Relaxed structures from a DFT study of the bcc W(110) / C40 VSi2(0001) junction

They can include metastable forms and reference structures, such as a clean host or a free molecule. Learned potentials proposed many of the starting structures, and made any amorphous part.

The stack (40 Si, 20 V and 50 W atoms), relaxed in r2SCAN under constraints:
110
Lattice="4.5057 0 0 0 15.7683 0 0 0 33" pbc="T T F"
W 2.253 0 6.5
W 0 1.577 6.5
W 2.253 3.154 6.5
W 0 4.73 6.5
W 2.253 6.307 6.5
W 0 7.884 6.5
W 2.253 9.461 6.5
W 0 11.038 6.5
W 2.253 12.615 6.5
W 0 14.191 6.5
W 0 0 8.74
W 2.253 1.577 8.74
W 0 3.154 8.74
W 2.253 4.73 8.74
W 0 6.307 8.74
W 2.253 7.884 8.74
W 0 9.461 8.74
W 2.253 11.038 8.74
W 0 12.615 8.74
W 2.253 14.191 8.74
W 2.253 0 10.988
W 4.494 1.572 10.992
W 2.234 3.15 10.986
W 4.488 4.728 10.982
W 2.242 6.307 10.979
W 0 7.884 10.978
W 2.264 9.461 10.979
W 0.018 11.04 10.982
W 2.271 12.618 10.986
W 0.012 14.196 10.992
W 0.001 0 13.236
W 2.223 1.576 13.235
W 4.468 3.148 13.209
W 2.217 4.728 13.197
W 4.475 6.312 13.204
W 2.252 7.884 13.217
W 0.03 9.456 13.203
W 2.288 11.04 13.197
W 0.039 12.62 13.209
W 2.283 14.192 13.236
W 2.147 3.192 15.447
W 4.416 4.75 15.398
W 2.221 6.316 15.443
W 2.283 9.45 15.439
W 0.089 11.019 15.396
W 2.255 0 15.515
W 4.461 1.599 15.489
W 4.504 7.885 15.526
W 2.36 12.575 15.45
W 0.046 14.169 15.491
Si 3.554 3.239 17.607
Si 1.268 4.591 17.6
Si 3.246 11.191 17.602
Si 0.956 12.544 17.609
Si 3.419 0.622 17.731
V 3.479 5.892 17.74
Si 1.187 7.225 17.689
Si 3.328 8.563 17.689
V 1.035 9.892 17.739
Si 1.088 15.16 17.731
V 1.228 1.931 17.789
V 3.282 13.853 17.791
Si 2.342 2.63 19.821
V 0.051 3.942 19.79
Si 2.261 5.268 19.804
Si 0.071 6.559 19.817
V 2.256 7.892 19.815
Si 4.442 9.225 19.818
Si 2.252 10.516 19.805
V 4.46 11.842 19.792
Si 2.169 13.154 19.822
V 2.255 0.008 19.858
Si 0.013 1.344 19.854
Si 4.497 14.439 19.854
V 0.003 0.008 21.941
Si 2.284 1.347 21.938
Si 4.499 2.641 21.932
V 2.268 3.959 21.936
Si 0.031 5.277 21.926
Si 2.237 6.563 21.925
V 0.003 7.892 21.929
Si 2.275 9.221 21.925
Si 4.481 10.507 21.927
V 2.244 11.825 21.937
Si 0.013 13.143 21.933
Si 2.228 14.437 21.938
Si 3.382 0.699 24.044
V 1.129 1.979 24.044
Si 3.382 3.259 24.044
Si 1.129 4.641 24.044
V 3.382 5.921 24.044
Si 1.129 7.201 24.044
Si 3.382 8.583 24.044
V 1.129 9.863 24.044
Si 3.382 11.143 24.044
Si 1.129 12.525 24.044
V 3.382 13.805 24.044
Si 1.129 15.085 24.044
V 2.256 0.008 26.155
Si 4.483 1.336 26.155
Si 2.282 2.621 26.155
V 0.003 3.95 26.155
Si 2.23 5.278 26.155
Si 0.029 6.563 26.155
V 2.256 7.892 26.155
Si 4.483 9.22 26.155
Si 2.282 10.505 26.155
V 0.003 11.834 26.155
Si 2.23 13.163 26.155
Si 0.029 14.447 26.155

The stack (40 Si, 20 V and 50 W atoms, net moment 8.1 μB), relaxed in r2SCAN under constraints:
110
Lattice="4.5057 0 0 0 15.7683 0 0 0 33" pbc="T T F"
W 2.253 0 6.5
W 0 1.577 6.5
W 2.253 3.154 6.5
W 0 4.73 6.5
W 2.253 6.307 6.5
W 0 7.884 6.5
W 2.253 9.461 6.5
W 0 11.038 6.5
W 2.253 12.615 6.5
W 0 14.191 6.5
W 0 0 8.74
W 2.253 1.577 8.74
W 0 3.154 8.74
W 2.253 4.73 8.74
W 0 6.307 8.74
W 2.253 7.884 8.74
W 0 9.461 8.74
W 2.253 11.038 8.74
W 0 12.615 8.74
W 2.253 14.191 8.74
W 2.253 0 10.989
W 4.494 1.572 10.992
W 2.234 3.15 10.986
W 4.488 4.728 10.982
W 2.242 6.307 10.979
W 0 7.884 10.979
W 2.264 9.461 10.979
W 0.018 11.04 10.982
W 2.271 12.618 10.986
W 0.012 14.196 10.992
W 0.001 0 13.237
W 2.223 1.576 13.236
W 4.468 3.148 13.21
W 2.217 4.728 13.198
W 4.475 6.312 13.205
W 2.252 7.884 13.218
W 0.03 9.456 13.204
W 2.288 11.04 13.198
W 0.038 12.621 13.21
W 2.283 14.192 13.237
W 2.147 3.193 15.449
W 4.416 4.75 15.4
W 2.221 6.317 15.443
W 2.283 9.45 15.439
W 0.089 11.019 15.398
W 2.255 0 15.517
W 4.461 1.599 15.491
W 4.505 7.885 15.527
W 2.36 12.575 15.452
W 0.046 14.17 15.493
Si 3.554 3.238 17.608
Si 1.266 4.59 17.601
Si 3.248 11.191 17.603
Si 0.956 12.543 17.61
Si 3.419 0.622 17.732
V 3.478 5.893 17.739
Si 1.187 7.224 17.689
Si 3.327 8.563 17.689
V 1.035 9.891 17.738
Si 1.089 15.159 17.732
V 1.227 1.931 17.789
V 3.283 13.852 17.791
Si 2.342 2.63 19.818
V 0.05 3.941 19.791
Si 2.26 5.267 19.801
Si 0.07 6.559 19.814
V 2.256 7.892 19.814
Si 4.442 9.224 19.814
Si 2.252 10.516 19.801
V 4.461 11.842 19.792
Si 2.169 13.153 19.819
V 2.255 0.007 19.858
Si 0.013 1.344 19.851
Si 4.497 14.439 19.852
V 0.003 0.008 21.94
Si 2.284 1.349 21.936
Si 4.498 2.639 21.93
V 2.268 3.958 21.935
Si 0.031 5.278 21.924
Si 2.237 6.561 21.922
V 0.003 7.892 21.928
Si 2.274 9.222 21.923
Si 4.48 10.505 21.924
V 2.243 11.825 21.936
Si 0.013 13.145 21.93
Si 2.227 14.434 21.936
Si 3.382 0.699 24.044
V 1.129 1.979 24.044
Si 3.382 3.259 24.044
Si 1.129 4.641 24.044
V 3.382 5.921 24.044
Si 1.129 7.201 24.044
Si 3.382 8.583 24.044
V 1.129 9.863 24.044
Si 3.382 11.143 24.044
Si 1.129 12.525 24.044
V 3.382 13.805 24.044
Si 1.129 15.085 24.044
V 2.256 0.008 26.155
Si 4.483 1.336 26.155
Si 2.282 2.621 26.155
V 0.003 3.95 26.155
Si 2.23 5.278 26.155
Si 0.029 6.563 26.155
V 2.256 7.892 26.155
Si 4.483 9.22 26.155
Si 2.282 10.505 26.155
V 0.003 11.834 26.155
Si 2.23 13.163 26.155
Si 0.029 14.447 26.155

One of the parted halves (50 W atoms), relaxed in r2SCAN with the first 20 atoms held:
50
Lattice="4.5057 0 0 0 15.7683 0 0 0 33" pbc="T T F"
W 2.253 0 6.5
W 0 1.577 6.5
W 2.253 3.154 6.5
W 0 4.73 6.5
W 2.253 6.307 6.5
W 0 7.884 6.5
W 2.253 9.461 6.5
W 0 11.038 6.5
W 2.253 12.615 6.5
W 0 14.191 6.5
W 0 0 8.74
W 2.253 1.577 8.74
W 0 3.154 8.74
W 2.253 4.73 8.74
W 0 6.307 8.74
W 2.253 7.884 8.74
W 0 9.461 8.74
W 2.253 11.038 8.74
W 0 12.615 8.74
W 2.253 14.191 8.74
W 2.253 0 10.982
W 0 1.577 10.983
W 2.253 3.153 10.983
W 0 4.731 10.983
W 2.253 6.307 10.983
W 0 7.884 10.983
W 2.253 9.461 10.983
W 0 11.038 10.983
W 2.253 12.615 10.983
W 0 14.191 10.983
W 0.001 0 13.228
W 2.253 1.577 13.228
W 0 3.154 13.228
W 2.253 4.731 13.228
W 0 6.307 13.228
W 2.254 7.884 13.228
W 0.001 9.461 13.228
W 2.253 11.038 13.228
W 0.001 12.615 13.228
W 2.254 14.192 13.228
W 2.254 0 15.392
W 0.001 1.576 15.391
W 2.253 3.152 15.392
W 0 4.729 15.391
W 2.253 6.307 15.391
W 0.001 7.885 15.391
W 2.254 9.462 15.391
W 0.001 11.039 15.391
W 2.254 12.615 15.391
W 0.001 14.192 15.392

One of the parted halves (40 Si and 20 V atoms), relaxed in r2SCAN with the first 24 atoms held:
60
Lattice="4.5057 0 0 0 15.7683 0 0 0 33" pbc="T T F"
Si 3.382 0.699 24.044
V 1.129 1.979 24.044
Si 3.382 3.259 24.044
Si 1.129 4.641 24.044
V 3.382 5.921 24.044
Si 1.129 7.201 24.044
Si 3.382 8.583 24.044
V 1.129 9.863 24.044
Si 3.382 11.143 24.044
Si 1.129 12.525 24.044
V 3.382 13.805 24.044
Si 1.129 15.085 24.044
V 2.256 0.008 26.155
Si 4.483 1.336 26.155
Si 2.282 2.621 26.155
V 0.003 3.95 26.155
Si 2.23 5.278 26.155
Si 0.029 6.563 26.155
V 2.256 7.892 26.155
Si 4.483 9.22 26.155
Si 2.282 10.505 26.155
V 0.003 11.834 26.155
Si 2.23 13.163 26.155
Si 0.029 14.447 26.155
Si 3.357 0.622 17.66
Si 3.408 3.337 17.661
Si 1.106 4.563 17.661
Si 1.156 7.277 17.661
Si 3.357 8.504 17.661
Si 3.41 11.221 17.66
Si 1.105 12.446 17.66
Si 1.156 15.164 17.661
V 1.129 1.981 17.791
V 3.384 5.919 17.792
V 1.13 9.862 17.791
V 3.384 13.806 17.791
Si 4.477 1.336 19.812
Si 2.291 2.62 19.812
Si 2.223 5.279 19.812
Si 0.036 6.563 19.812
Si 4.476 9.221 19.812
Si 2.29 10.505 19.812
Si 2.224 13.163 19.812
Si 0.038 14.447 19.812
V 2.258 0.007 19.851
V 0.004 3.95 19.85
V 2.256 7.892 19.852
V 0.004 11.834 19.851
V 0.003 0.008 21.933
Si 2.277 1.341 21.935
Si 4.488 2.617 21.935
V 2.256 3.95 21.932
Si 0.024 5.283 21.935
Si 2.235 6.558 21.935
V 0.003 7.892 21.933
Si 2.277 9.225 21.935
Si 4.488 10.5 21.935
V 2.256 11.834 21.933
Si 0.024 13.167 21.935
Si 2.235 14.442 21.935

One of the parted halves (40 Si and 20 V atoms, net moment 15.1 μB), relaxed in r2SCAN with the first 24 atoms held:
60
Lattice="4.5057 0 0 0 15.7683 0 0 0 33" pbc="T T F"
Si 3.382 0.699 24.044
V 1.129 1.979 24.044
Si 3.382 3.259 24.044
Si 1.129 4.641 24.044
V 3.382 5.921 24.044
Si 1.129 7.201 24.044
Si 3.382 8.583 24.044
V 1.129 9.863 24.044
Si 3.382 11.143 24.044
Si 1.129 12.525 24.044
V 3.382 13.805 24.044
Si 1.129 15.085 24.044
V 2.256 0.008 26.155
Si 4.483 1.336 26.155
Si 2.282 2.621 26.155
V 0.003 3.95 26.155
Si 2.23 5.278 26.155
Si 0.029 6.563 26.155
V 2.256 7.892 26.155
Si 4.483 9.22 26.155
Si 2.282 10.505 26.155
V 0.003 11.834 26.155
Si 2.23 13.163 26.155
Si 0.029 14.447 26.155
Si 3.362 0.64 17.67
Si 3.409 3.321 17.672
Si 1.111 4.583 17.673
Si 1.158 7.263 17.672
Si 3.363 8.524 17.671
Si 3.409 11.206 17.67
Si 1.11 12.466 17.668
V 3.387 13.807 17.748
Si 1.156 15.147 17.67
V 1.133 1.98 17.753
V 3.387 5.923 17.752
V 1.133 9.865 17.751
V 2.259 0.009 19.837
Si 4.48 1.334 19.815
Si 2.29 2.627 19.815
V 0.007 3.952 19.838
Si 2.23 5.277 19.816
Si 0.038 6.57 19.816
V 2.259 7.895 19.838
Si 4.48 9.22 19.815
Si 2.289 10.513 19.815
V 0.007 11.837 19.837
Si 2.229 13.161 19.813
Si 0.036 14.454 19.814
V 0.004 0.01 21.933
Si 2.281 1.341 21.932
Si 4.487 2.621 21.932
V 2.258 3.951 21.934
Si 0.027 5.283 21.932
Si 2.233 6.562 21.933
V 0.004 7.894 21.933
Si 2.28 9.226 21.932
Si 4.487 10.505 21.932
V 2.258 11.837 21.933
Si 0.029 13.168 21.932
Si 2.233 14.447 21.932
